Relaxed structures from a DFT study of these cases:
- an inhibitor layer of 1,3-diisopropylimidazol-2-ylidene (bound by IiPr → C9H15N2* + ½ H2) on bare Ru(0001)
- a full inhibitor layer of 1,3-diisopropylimidazol-2-ylidene (bound by IiPr → C9H15N2* + ½ H2) on bare Ru(0001)

They can include metastable forms and reference structures, such as a clean host or a free molecule. Learned potentials proposed many of the starting structures, and made any amorphous part.

A slab (C18H30N4Ru100), relaxed in r2SCAN+rVV10 with the first 50 atoms held:
152
Lattice="13.485 0 0 -6.7425 11.6784 0 0 0 25" pbc="T T F"
Ru 0 1.557 6
Ru 2.697 1.557 6
Ru 5.394 1.557 6
Ru 8.091 1.557 6
Ru 10.788 1.557 6
Ru -1.349 3.893 6
Ru 1.348 3.893 6
Ru 4.045 3.893 6
Ru 6.742 3.893 6
Ru 9.439 3.893 6
Ru -2.697 6.229 6
Ru 0 6.229 6
Ru 2.697 6.229 6
Ru 5.394 6.229 6
Ru 8.091 6.229 6
Ru -4.046 8.564 6
Ru -1.349 8.564 6
Ru 1.348 8.564 6
Ru 4.045 8.564 6
Ru 6.742 8.564 6
Ru -5.394 10.9 6
Ru -2.697 10.9 6
Ru 0 10.9 6
Ru 2.697 10.9 6
Ru 5.394 10.9 6
Ru 1.348 0.779 8.126
Ru 4.045 0.779 8.126
Ru 6.742 0.779 8.126
Ru 9.439 0.779 8.126
Ru 12.136 0.779 8.126
Ru 0 3.114 8.126
Ru 2.697 3.114 8.126
Ru 5.394 3.114 8.126
Ru 8.091 3.114 8.126
Ru 10.788 3.114 8.126
Ru -1.349 5.45 8.126
Ru 1.348 5.45 8.126
Ru 4.045 5.45 8.126
Ru 6.742 5.45 8.126
Ru 9.439 5.45 8.126
Ru -2.697 7.786 8.126
Ru 0 7.786 8.126
Ru 2.697 7.786 8.126
Ru 5.394 7.786 8.126
Ru 8.091 7.786 8.126
Ru -4.046 10.121 8.126
Ru -1.349 10.121 8.126
Ru 1.348 10.121 8.126
Ru 4.045 10.121 8.126
Ru 6.742 10.121 8.126
Ru -1.349 3.891 10.249
Ru 1.351 3.89 10.246
Ru 6.745 3.888 10.243
Ru -2.689 6.225 10.244
Ru 0.005 6.232 10.248
Ru 2.699 6.236 10.247
Ru 5.39 6.223 10.249
Ru 8.089 6.229 10.246
Ru -4.063 8.573 10.249
Ru -1.35 8.568 10.242
Ru 4.043 8.571 10.241
Ru 6.738 8.563 10.236
Ru -5.405 10.898 10.243
Ru 5.391 10.891 10.244
Ru 0.003 1.56 10.254
Ru 2.696 1.565 10.264
Ru 5.393 1.559 10.264
Ru 8.092 1.555 10.251
Ru 10.779 1.561 10.253
Ru 4.045 3.892 10.258
Ru 9.442 3.883 10.253
Ru 1.348 8.561 10.251
Ru -2.69 10.906 10.257
Ru -0.002 10.896 10.252
Ru 2.699 10.902 10.258
Ru 4.088 0.804 12.309
Ru 6.74 0.774 12.312
Ru 9.434 0.773 12.308
Ru 12.091 0.793 12.284
Ru -0.02 3.116 12.282
Ru 2.707 3.1 12.304
Ru 5.417 3.098 12.299
Ru 8.091 3.106 12.306
Ru 10.796 3.109 12.305
Ru -1.359 5.417 12.292
Ru 6.759 5.425 12.285
Ru 9.438 5.391 12.28
Ru 8.138 7.725 12.334
Ru -2.723 7.793 12.297
Ru -0.012 7.819 12.34
Ru 5.441 7.806 12.283
Ru -4.003 10.131 12.344
Ru -1.325 10.15 12.289
Ru 1.369 10.136 12.301
Ru 4.053 10.116 12.303
Ru 1.326 0.834 12.359
Ru 1.313 5.433 12.356
Ru 4.102 5.432 12.361
Ru 2.712 7.833 12.368
Ru 6.704 10.079 12.383
C 2.693 6.53 13.916
C -5.585 10.708 13.876
C -4.223 7.59 14.166
H -3.07 7.623 14.189
H 12.477 0.486 14.433
H 5.183 7.498 14.444
N 1.067 0.339 14.505
N 1.547 5.867 14.51
N 3.857 5.888 14.508
C 0.153 7.969 14.475
N -4.437 10.063 14.504
H -1.254 5.556 14.559
H 9.07 6.623 14.653
H 0.904 8.736 14.695
H 6.45 5.343 14.846
H -0.046 2.742 14.867
H -0.797 8.342 14.872
C -4.636 8.699 15.123
C -0.23 0.63 15.207
C 0.488 6.69 15.218
C 4.854 6.767 15.209
C 2.25 0.512 15.269
C 2.051 4.777 15.265
C 3.386 4.785 15.262
H 7.768 8.627 15.286
C -3.774 11.064 15.263
C -0.736 5.839 15.492
H 2.502 1.474 15.686
C -0.284 2.057 15.691
H 1.384 4.064 15.712
H 4.077 4.072 15.682
C 6.05 5.96 15.663
H -2.793 10.888 15.671
H 3.387 8.172 15.932
H 6.208 10.285 15.876
H -1.299 2.285 16.019
H -0.517 4.918 16.033
H 6.838 6.64 15.989
H -1.442 6.42 16.088
H 0.952 6.936 16.188
C 4.185 7.543 16.33
H -2.838 8.652 16.343
C 6.251 11.29 16.303
H 0.396 2.227 16.531
H 5.806 5.306 16.504
C -3.922 8.591 16.465
H 4.92 8.188 16.815
H 5.288 11.501 16.77
H -4.152 7.614 16.894
H 3.773 6.868 17.084
H -6.458 11.325 17.072
H -4.242 9.36 17.171
